Relaxed structures from a DFT study of RuO(OH) adsorbed on Al-terminated RuAl(100)

They can include metastable forms and reference structures, such as a clean host or a free molecule. Learned potentials proposed many of the starting structures, and made any amorphous part.

A slab (Al48HO2Ru37, net moment 1.3 μB), relaxed in rev-vdW-DF2 with the first 48 atoms held:
88
Lattice="10.7907 0 0 -4.1503 9.9606 0 0 0 25" pbc="T T F"
Al 0 0 6
Al 4.15 0.83 6
Al 8.3 1.66 6
Al 1.66 2.49 6
Al 5.81 3.32 6
Al -0.83 4.15 6
Al 3.32 4.98 6
Al 7.471 5.81 6
Al 0.83 6.64 6
Al 4.98 7.471 6
Al -1.66 8.3 6
Al 2.49 9.131 6
Ru 2.075 0.415 7.496
Ru 6.225 1.245 7.496
Ru -0.415 2.075 7.496
Ru 3.735 2.905 7.496
Ru 7.886 3.735 7.496
Ru 1.245 4.565 7.496
Ru 5.395 5.395 7.496
Ru -1.245 6.225 7.496
Ru 2.905 7.056 7.496
Ru 7.055 7.886 7.496
Ru 0.415 8.716 7.496
Ru 4.565 9.546 7.496
Al 0 0 8.993
Al 4.15 0.83 8.993
Al 8.3 1.66 8.993
Al 1.66 2.49 8.993
Al 5.81 3.32 8.993
Al -0.83 4.15 8.993
Al 3.32 4.98 8.993
Al 7.471 5.81 8.993
Al 0.83 6.64 8.993
Al 4.98 7.471 8.993
Al -1.66 8.3 8.993
Al 2.49 9.131 8.993
Ru 2.075 0.415 10.489
Ru 6.225 1.245 10.489
Ru -0.415 2.075 10.489
Ru 3.735 2.905 10.489
Ru 7.886 3.735 10.489
Ru 1.245 4.565 10.489
Ru 5.395 5.395 10.489
Ru -1.245 6.225 10.489
Ru 2.905 7.056 10.489
Ru 7.055 7.886 10.489
Ru 0.415 8.716 10.489
Ru 4.565 9.546 10.489
Al 4.144 0.82 11.982
Al 8.299 1.645 11.989
Al 1.657 2.481 11.97
Al 5.809 3.316 11.966
Al -0.829 4.149 11.964
Al 3.319 4.978 11.961
Al 7.476 5.808 11.963
Al 0.83 6.649 11.97
Al 4.98 7.485 11.983
Al -1.648 8.311 11.979
Al 2.496 9.139 11.987
Al 6.632 9.96 11.985
Ru 6.238 1.244 13.54
Ru -0.428 2.062 13.52
Ru 3.723 2.901 13.521
Ru 7.888 3.731 13.513
Ru 1.247 4.564 13.513
Ru 5.393 5.402 13.504
Ru -1.234 6.23 13.524
Ru 2.919 7.064 13.502
Ru 7.047 7.886 13.508
Ru 4.564 9.538 13.537
Ru 2.052 0.41 13.559
Ru 0.437 8.721 13.561
Al 4.156 0.835 14.798
Al 1.633 2.489 14.795
Al 5.802 3.336 14.767
Al -0.827 4.146 14.775
Al 3.321 4.992 14.776
Al 7.472 5.808 14.772
Al 0.864 6.642 14.792
Al -1.676 8.296 14.794
Al 8.303 1.727 14.94
Al 2.542 9.133 14.915
Al 6.584 9.949 14.912
Al 5.003 7.387 14.951
Ru 4.572 9.514 16.474
O 4.921 7.694 16.707
O 8.394 1.637 16.777
H 7.583 1.805 17.284

A slab (Al48HO2Ru37), relaxed in rev-vdW-DF2 with the first 48 atoms held:
88
Lattice="10.7907 0 0 -4.1503 9.9606 0 0 0 25" pbc="T T F"
Al 0 0 6
Al 4.15 0.83 6
Al 8.3 1.66 6
Al 1.66 2.49 6
Al 5.81 3.32 6
Al -0.83 4.15 6
Al 3.32 4.98 6
Al 7.471 5.81 6
Al 0.83 6.64 6
Al 4.98 7.471 6
Al -1.66 8.3 6
Al 2.49 9.131 6
Ru 2.075 0.415 7.496
Ru 6.225 1.245 7.496
Ru -0.415 2.075 7.496
Ru 3.735 2.905 7.496
Ru 7.886 3.735 7.496
Ru 1.245 4.565 7.496
Ru 5.395 5.395 7.496
Ru -1.245 6.225 7.496
Ru 2.905 7.056 7.496
Ru 7.055 7.886 7.496
Ru 0.415 8.716 7.496
Ru 4.565 9.546 7.496
Al 0 0 8.993
Al 4.15 0.83 8.993
Al 8.3 1.66 8.993
Al 1.66 2.49 8.993
Al 5.81 3.32 8.993
Al -0.83 4.15 8.993
Al 3.32 4.98 8.993
Al 7.471 5.81 8.993
Al 0.83 6.64 8.993
Al 4.98 7.471 8.993
Al -1.66 8.3 8.993
Al 2.49 9.131 8.993
Ru 2.075 0.415 10.489
Ru 6.225 1.245 10.489
Ru -0.415 2.075 10.489
Ru 3.735 2.905 10.489
Ru 7.886 3.735 10.489
Ru 1.245 4.565 10.489
Ru 5.395 5.395 10.489
Ru -1.245 6.225 10.489
Ru 2.905 7.056 10.489
Ru 7.055 7.886 10.489
Ru 0.415 8.716 10.489
Ru 4.565 9.546 10.489
Al 10.757 0.006 11.975
Al 4.195 0.846 11.967
Al 8.308 1.653 11.981
Al 1.658 2.522 11.975
Al 5.788 3.311 11.977
Al -0.826 4.158 11.976
Al 3.303 4.97 11.984
Al 7.463 5.824 11.969
Al 0.839 6.625 11.978
Al 4.981 7.475 11.972
Al -1.654 8.261 11.953
Al 2.497 9.133 11.976
Ru 2.082 0.404 13.371
Ru 6.265 1.252 13.55
Ru -0.405 2.109 13.477
Ru 7.886 3.731 13.488
Ru 5.376 5.395 13.518
Ru -1.242 6.209 13.519
Ru 2.905 7.054 13.536
Ru 0.419 8.715 13.531
Ru 4.585 9.558 13.538
Ru 3.692 2.882 13.6
Ru 1.216 4.529 13.571
Ru 7.056 7.929 13.56
Al 4.163 0.811 14.774
Al 5.823 3.324 14.788
Al 3.293 4.974 14.808
Al 7.455 5.816 14.755
Al 0.825 6.626 14.792
Al 4.982 7.479 14.797
Al -1.652 8.295 14.765
Al 2.51 9.138 14.797
Al 0.049 0.038 14.937
Al 8.365 1.659 14.935
Al 1.63 2.339 14.97
Al -0.897 4.239 15.004
O 1.066 0.922 16.212
Ru -0.475 2.216 16.323
O -1.333 4.061 16.83
H 8.505 4.07 17.042

A slab (Al48HO2Ru37, net moment 1.3 μB), relaxed in rev-vdW-DF2 with the first 48 atoms held:
88
Lattice="10.7907 0 0 -4.1503 9.9606 0 0 0 25" pbc="T T F"
Al 0 0 6
Al 4.15 0.83 6
Al 8.3 1.66 6
Al 1.66 2.49 6
Al 5.81 3.32 6
Al -0.83 4.15 6
Al 3.32 4.98 6
Al 7.471 5.81 6
Al 0.83 6.64 6
Al 4.98 7.471 6
Al -1.66 8.3 6
Al 2.49 9.131 6
Ru 2.075 0.415 7.496
Ru 6.225 1.245 7.496
Ru -0.415 2.075 7.496
Ru 3.735 2.905 7.496
Ru 7.886 3.735 7.496
Ru 1.245 4.565 7.496
Ru 5.395 5.395 7.496
Ru -1.245 6.225 7.496
Ru 2.905 7.056 7.496
Ru 7.055 7.886 7.496
Ru 0.415 8.716 7.496
Ru 4.565 9.546 7.496
Al 0 0 8.993
Al 4.15 0.83 8.993
Al 8.3 1.66 8.993
Al 1.66 2.49 8.993
Al 5.81 3.32 8.993
Al -0.83 4.15 8.993
Al 3.32 4.98 8.993
Al 7.471 5.81 8.993
Al 0.83 6.64 8.993
Al 4.98 7.471 8.993
Al -1.66 8.3 8.993
Al 2.49 9.131 8.993
Ru 2.075 0.415 10.489
Ru 6.225 1.245 10.489
Ru -0.415 2.075 10.489
Ru 3.735 2.905 10.489
Ru 7.886 3.735 10.489
Ru 1.245 4.565 10.489
Ru 5.395 5.395 10.489
Ru -1.245 6.225 10.489
Ru 2.905 7.056 10.489
Ru 7.055 7.886 10.489
Ru 0.415 8.716 10.489
Ru 4.565 9.546 10.489
Al 4.146 0.834 11.963
Al 8.303 1.651 11.985
Al 1.658 2.49 11.964
Al 5.816 3.336 11.979
Al -0.838 4.144 11.97
Al 3.328 4.984 11.97
Al 7.463 5.8 11.982
Al 0.829 6.638 11.961
Al 4.986 7.479 11.987
Al -1.663 8.298 11.966
Al 2.504 9.136 11.983
Al 6.627 9.954 11.989
Ru 2.071 0.416 13.513
Ru 6.229 1.237 13.508
Ru -0.421 2.058 13.52
Ru 3.735 2.917 13.524
Ru 1.244 4.566 13.513
Ru -1.244 6.213 13.521
Ru 2.908 7.071 13.502
Ru 7.05 7.897 13.539
Ru 0.422 8.716 13.504
Ru 4.559 9.542 13.538
Ru 7.89 3.712 13.559
Ru 5.392 5.417 13.561
Al 4.147 0.831 14.772
Al 1.655 2.491 14.775
Al 5.812 3.303 14.794
Al -0.821 4.125 14.795
Al 3.308 5.012 14.792
Al 7.472 5.818 14.798
Al 0.841 6.645 14.776
Al -1.643 8.299 14.767
Al 0.062 0.028 14.94
Al 8.311 1.604 14.912
Al 4.963 7.519 14.914
Al 2.404 9.12 14.952
Ru 4.534 9.54 16.473
O 2.72 9.164 16.707
O 10.733 0.076 16.777
H -3.743 9.35 17.284
